Relaxed structures: P63/mcm Sc5Si3(10-10) on Pm-3m BaSnO3(110)

1 cell of Sc5Si3(10-10) on 2 of BaSnO3(110), with [0001] along [1-10]; the film is strained by +4.6% and +0.1% in the plane and −1.0% along its normal. The learned potential PET-MAD placed the film on the substrate, for up to three pairs of terminations. DFT then relaxed up to 6 Å on each side of the interface, with the rest of the substrate held and the rest of the film rigid, and the same atoms of each slab alone.

The interface (14 Ba, 42 O, 20 Sc, 12 Si and 14 Sn atoms), relaxed in r2SCAN+rVV10:
102
Lattice="0 5.8312 0 -8.2465 0 0 0 0 48" pbc="T T F"
O -6.184 4.471 7.344
O -2.061 4.471 7.344
Ba -8.245 5.684 8.352
Ba -4.122 5.684 8.352
O -8.245 2.621 8.496
O -4.122 2.621 8.496
Sn -6.183 2.974 8.593
Sn -2.06 2.974 8.593
O -6.185 1.304 9.792
O -2.061 1.304 9.792
O -6.188 4.23 10.164
O -2.065 4.23 10.164
O -4.124 0.017 11.423
O -0.001 0.017 11.423
Sn -6.185 5.826 11.427
Sn -2.062 5.826 11.427
Ba -4.126 2.889 11.474
Ba -0.003 2.889 11.474
O -6.185 1.458 12.896
O -2.062 1.458 12.896
O -6.185 4.373 12.896
O -2.062 4.373 12.896
Ba -4.123 0 14.354
Ba 0 0 14.354
Sn -6.185 2.916 14.354
O -4.123 2.916 14.354
Sn -2.062 2.916 14.354
O 0 2.916 14.354
O -6.185 1.458 15.812
O -2.062 1.458 15.812
O -6.185 4.373 15.812
O -2.062 4.373 15.812
Sn -6.185 0 17.27
O -4.123 0 17.27
Sn -2.062 0 17.27
O 0 0 17.27
Ba -4.123 2.916 17.27
Ba 0 2.916 17.27
O -6.185 1.458 18.727
O -2.062 1.458 18.727
O -6.185 4.373 18.727
O -2.062 4.373 18.727
Ba -4.123 0 20.185
Ba 0 0 20.185
Sn -6.185 2.916 20.185
O -4.123 2.916 20.185
Sn -2.062 2.916 20.185
O 0 2.916 20.185
O -6.185 1.458 21.643
O -2.062 1.458 21.643
O -6.185 4.373 21.643
O -2.062 4.373 21.643
O -4.133 0.031 23.047
Ba -0.004 2.914 23.032
Sn -6.158 0.014 23.116
Ba -4.122 2.939 23.094
O -8.234 5.824 23.113
Sn -2.089 5.819 23.084
O -2.131 1.439 24.544
O -6.084 1.518 24.649
O -2.222 4.365 24.581
O -6.032 4.482 24.711
O -8.241 3.173 25.615
Ba -0.035 0.002 25.772
Ba -4.077 0.119 25.943
Sn -1.927 2.899 26.113
Sn -6.263 2.973 26.197
O -4.172 3.349 26.646
O -2.116 5.007 27.464
O -7.682 0.433 28.279
Sc -3.33 3.656 28.503
Sc -1.458 0.464 28.812
Sc -6.711 1.913 29.297
Sc -6.793 4.908 29.496
Si -4.208 0.456 29.738
Si -0.851 3.334 29.92
Si -5.022 3.438 31.127
Si -0.046 0.603 31.328
Sc -2.593 1.962 31.58
Sc -2.455 4.875 31.605
Sc -5.701 0.513 32.213
Sc -7.605 3.391 32.29
Si -3.461 0.515 33.882
Sc -0.464 0.506 33.882
Sc -4.641 3.409 33.884
Si -1.644 3.412 33.882
Sc -5.684 0.495 35.525
Sc -7.667 3.42 35.524
Sc -2.552 1.961 36.135
Sc -2.55 4.876 36.126
Si -0.05 0.502 36.507
Si -5.052 3.418 36.508
Si -4.134 0.499 38.058
Si -0.968 3.418 38.061
Sc -6.68 1.959 38.335
Sc -6.677 4.874 38.339
Sc -1.535 0.501 38.917
Sc -3.57 3.416 38.917
Si -7.743 0.499 40.513
Si -5.61 3.413 40.513
Sc -5.065 0.514 40.642
Sc -0.039 3.418 40.646

The strained slab of P63/mcm Sc5Si3(10-10) alone (20 Sc and 12 Si atoms), relaxed in r2SCAN+rVV10:
32
Lattice="0 5.8312 0 -8.2465 0 0 0 0 25.6" pbc="T T F"
Sc -1.476 0.531 6.945
Sc -3.622 3.452 6.945
Sc -6.672 1.989 7.454
Sc -6.673 4.905 7.459
Si -4.134 0.529 7.574
Si -0.963 3.447 7.573
Si -0.028 0.533 9.252
Si -5.069 3.447 9.253
Sc -2.549 1.99 9.592
Sc -2.548 4.905 9.601
Sc -5.677 0.531 10.217
Sc -7.666 3.447 10.217
Si -3.457 0.543 11.873
Sc -0.46 0.534 11.872
Sc -4.637 3.437 11.874
Si -1.64 3.44 11.873
Sc -5.68 0.523 13.516
Sc -7.663 3.448 13.515
Sc -2.548 1.989 14.125
Sc -2.546 4.904 14.117
Si -0.046 0.53 14.498
Si -5.048 3.446 14.499
Si -4.13 0.527 16.049
Si -0.964 3.446 16.052
Sc -6.677 1.987 16.325
Sc -6.673 4.902 16.329
Sc -1.531 0.53 16.907
Sc -3.566 3.444 16.907
Si -7.739 0.527 18.503
Si -5.606 3.442 18.503
Sc -5.061 0.542 18.633
Sc -0.035 3.446 18.636

The interface (14 Ba, 42 O, 20 Sc, 12 Si and 14 Sn atoms), relaxed in r2SCAN+rVV10:
102
Lattice="0 5.8312 0 -8.2465 0 0 0 0 46.08" pbc="T T F"
O -6.184 4.471 6.621
O -2.061 4.471 6.621
Ba -8.245 5.684 7.63
Ba -4.122 5.684 7.63
O -8.245 2.621 7.773
O -4.122 2.621 7.773
Sn -6.183 2.974 7.871
Sn -2.06 2.974 7.871
O -6.185 1.304 9.069
O -2.061 1.304 9.069
O -6.188 4.23 9.442
O -2.065 4.23 9.442
O -4.124 0.017 10.701
O -0.001 0.017 10.701
Sn -6.185 5.826 10.705
Sn -2.062 5.826 10.705
Ba -4.126 2.889 10.751
Ba -0.003 2.889 10.751
O -6.185 1.458 12.174
O -2.062 1.458 12.174
O -6.185 4.373 12.174
O -2.062 4.373 12.174
Ba -4.123 0 13.631
Ba 0 0 13.631
Sn -6.185 2.916 13.631
O -4.123 2.916 13.631
Sn -2.062 2.916 13.631
O 0 2.916 13.631
O -6.185 1.458 15.089
O -2.062 1.458 15.089
O -6.185 4.373 15.089
O -2.062 4.373 15.089
Sn -6.185 0 16.547
O -4.123 0 16.547
Sn -2.062 0 16.547
O 0 0 16.547
Ba -4.123 2.916 16.547
Ba 0 2.916 16.547
O -6.185 1.458 18.005
O -2.062 1.458 18.005
O -6.185 4.373 18.005
O -2.062 4.373 18.005
Ba -4.123 0 19.463
Ba 0 0 19.463
Sn -6.185 2.916 19.463
O -4.123 2.916 19.463
Sn -2.062 2.916 19.463
O 0 2.916 19.463
O -6.185 1.458 20.92
O -2.062 1.458 20.92
O -6.185 4.373 20.92
O -2.062 4.373 20.92
Ba -4.136 2.926 22.317
Sn -2.041 0.004 22.369
O -0.001 0.065 22.358
Ba -8.238 2.905 22.363
Sn -6.197 5.818 22.368
O -4.113 5.792 22.443
O -6.377 4.329 23.85
O -6.159 1.408 23.927
O -2.045 1.468 23.936
O -1.878 4.414 23.955
O -4.136 3.283 24.966
Ba -4.116 0.129 25.064
Ba -8.207 5.791 25.108
Sn -6.073 2.946 25.44
Sn -2.151 2.956 25.438
O -8.127 2.692 25.701
O -6.103 4.859 26.644
Sc -0.021 2.267 27.759
O -2.668 0.081 27.95
Si -5.534 1.996 27.97
Sc -4.421 4.894 28.044
Si -7.194 4.975 28.03
Sc -3.249 1.716 29.292
Sc -1.349 5.039 29.282
Sc -6.439 0.569 30.145
Sc -6.408 3.471 30.182
Si -0.718 2 30.402
Si -3.97 4.96 30.621
Si -4.773 1.962 31.897
Si -8.094 4.928 31.889
Sc -2.277 0.55 32.326
Sc -2.324 3.46 32.309
Sc -7.434 2.005 32.937
Sc -5.454 4.915 32.937
Sc -4.41 1.997 34.581
Si -1.412 2.001 34.58
Si -3.23 4.934 34.58
Sc -0.232 4.926 34.579
Sc -7.46 2.009 36.225
Sc -5.429 4.918 36.226
Sc -2.324 0.551 36.843
Sc -2.318 3.466 36.836
Si -4.843 2.012 37.206
Si -8.045 4.924 37.204
Si -0.725 2.006 38.861
Si -3.914 4.919 38.86
Sc -6.447 0.549 38.971
Sc -6.447 3.467 38.978
Sc -3.399 2.016 39.486
Sc -1.24 4.925 39.489

The strained slab of P63/mcm Sc5Si3(10-10) alone (20 Sc and 12 Si atoms), relaxed in r2SCAN+rVV10:
32
Lattice="0 5.8312 0 -8.2465 0 0 0 0 25.6" pbc="T T F"
Sc -7.987 2.006 6.911
Sc -4.833 4.925 6.91
Si -5.347 2.006 7.072
Si -7.473 4.924 7.072
Sc -3.33 2.008 8.72
Sc -1.244 4.923 8.72
Sc -6.41 0.549 9.274
Sc -6.41 3.465 9.27
Si -0.707 2.008 9.489
Si -3.866 4.923 9.488
Si -4.802 2.008 11.097
Si -8.018 4.92 11.096
Sc -2.286 0.551 11.471
Sc -2.288 3.466 11.481
Sc -7.4 2.007 12.084
Sc -5.42 4.918 12.083
Sc -4.375 1.999 13.728
Si -1.378 2.003 13.727
Si -3.196 4.936 13.726
Sc -0.198 4.928 13.726
Sc -7.426 2.011 15.372
Sc -5.395 4.92 15.373
Sc -2.29 0.553 15.99
Sc -2.284 3.468 15.982
Si -4.808 2.014 16.352
Si -8.011 4.926 16.35
Si -0.691 2.008 18.008
Si -3.88 4.921 18.007
Sc -6.412 0.551 18.118
Sc -6.413 3.469 18.124
Sc -3.365 2.018 18.633
Sc -1.206 4.927 18.635

The interface (14 Ba, 42 O, 20 Sc, 12 Si and 14 Sn atoms), relaxed in r2SCAN+rVV10:
102
Lattice="0 5.8312 0 -8.2465 0 0 0 0 48" pbc="T T F"
O -6.184 4.471 7.324
O -2.061 4.471 7.324
Ba -8.245 5.684 8.333
Ba -4.122 5.684 8.333
O -8.245 2.621 8.476
O -4.122 2.621 8.476
Sn -6.183 2.974 8.573
Sn -2.06 2.974 8.573
O -6.185 1.304 9.772
O -2.061 1.304 9.772
O -6.188 4.23 10.145
O -2.065 4.23 10.145
O -4.124 0.017 11.403
O -0.001 0.017 11.403
Sn -6.185 5.826 11.408
Sn -2.062 5.826 11.408
Ba -4.126 2.889 11.454
Ba -0.003 2.889 11.454
O -6.185 1.458 12.876
O -2.062 1.458 12.876
O -6.185 4.373 12.876
O -2.062 4.373 12.876
Ba -4.123 0 14.334
Ba 0 0 14.334
Sn -6.185 2.916 14.334
O -4.123 2.916 14.334
Sn -2.062 2.916 14.334
O 0 2.916 14.334
O -6.185 1.458 15.792
O -2.062 1.458 15.792
O -6.185 4.373 15.792
O -2.062 4.373 15.792
Sn -6.185 0 17.25
O -4.123 0 17.25
Sn -2.062 0 17.25
O 0 0 17.25
Ba -4.123 2.916 17.25
Ba 0 2.916 17.25
O -6.185 1.458 18.708
O -2.062 1.458 18.708
O -6.185 4.373 18.708
O -2.062 4.373 18.708
Ba -4.123 0 20.165
Ba 0 0 20.165
Sn -6.185 2.916 20.165
O -4.123 2.916 20.165
Sn -2.062 2.916 20.165
O 0 2.916 20.165
O -6.185 1.458 21.623
O -2.062 1.458 21.623
O -6.185 4.373 21.623
O -2.062 4.373 21.623
O -4.12 0.023 23.039
Ba -8.239 2.924 23.024
Sn -2.063 0.004 23.062
Ba -4.136 2.937 23.064
O -8.244 5.83 23.131
Sn -6.176 5.828 23.076
O -6.144 1.458 24.603
O -2.102 1.479 24.583
O -6.09 4.416 24.642
O -2.145 4.452 24.646
O -0.023 3.125 25.646
Ba -8.216 0.012 25.848
Ba -4.086 0.064 25.778
Sn -6.292 2.888 26.134
Sn -1.993 2.904 26.081
O -4.093 3.125 26.341
O -5.605 5.321 27.784
O -3.033 5.172 28.189
Sc -4.322 3.6 28.417
Si -1.832 2.131 28.629
Si -6.957 5.143 28.865
Sc -4.401 0.547 29.22
Sc -1.436 5.079 29.384
Sc -7.485 2.223 29.565
Sc -2.333 2.236 31.243
Si -5.268 2.283 31.243
Si -3.507 4.915 31.331
Sc -6.378 5.011 31.364
Sc -7.502 2.157 32.91
Sc -1.235 5.087 32.862
Sc -4.374 0.704 33.465
Sc -4.369 3.608 33.603
Si -1.883 2.157 33.93
Si -6.893 5.082 33.934
Si -6.005 2.151 35.358
Si -2.769 5.079 35.356
Sc -0.27 0.703 35.776
Sc -0.266 3.618 35.768
Sc -3.409 2.157 36.359
Sc -5.368 5.073 36.36
Sc -6.421 2.157 38.007
Si -1.237 2.162 38
Si -7.543 5.072 37.998
Sc -2.356 5.072 38.009
Sc -3.434 2.153 39.785
Sc -5.347 5.074 39.778
Sc -0.264 0.699 40.164
Sc -0.267 3.617 40.169
Si -6.152 2.156 40.637
Si -2.623 5.08 40.64

The strained slab of P63/mcm Sc5Si3(10-10) alone (20 Sc and 12 Si atoms), relaxed in r2SCAN+rVV10:
32
Lattice="0 5.8312 0 -8.2465 0 0 0 0 25.6" pbc="T T F"
Si -2.024 2.2 6.802
Si -6.675 5.122 6.803
Sc -4.351 0.747 7.314
Sc -4.348 3.662 7.306
Sc -7.528 2.204 7.655
Sc -1.172 5.122 7.655
Si -5.321 2.208 9.435
Sc -2.22 2.205 9.428
Sc -6.48 5.119 9.43
Si -3.379 5.117 9.436
Sc -7.497 2.204 11.063
Sc -1.201 5.121 11.062
Sc -4.348 0.747 11.639
Sc -4.351 3.663 11.646
Si -1.844 2.203 12.086
Si -6.855 5.127 12.09
Si -5.966 2.197 13.514
Si -2.73 5.125 13.512
Sc -0.231 0.749 13.932
Sc -0.227 3.663 13.924
Sc -3.37 2.203 14.515
Sc -5.329 5.119 14.516
Sc -6.382 2.203 16.163
Si -1.198 2.208 16.156
Si -7.504 5.118 16.154
Sc -2.317 5.118 16.165
Sc -3.396 2.199 17.941
Sc -5.308 5.12 17.935
Sc -0.225 0.745 18.32
Sc -0.228 3.663 18.325
Si -6.113 2.202 18.793
Si -2.584 5.126 18.796
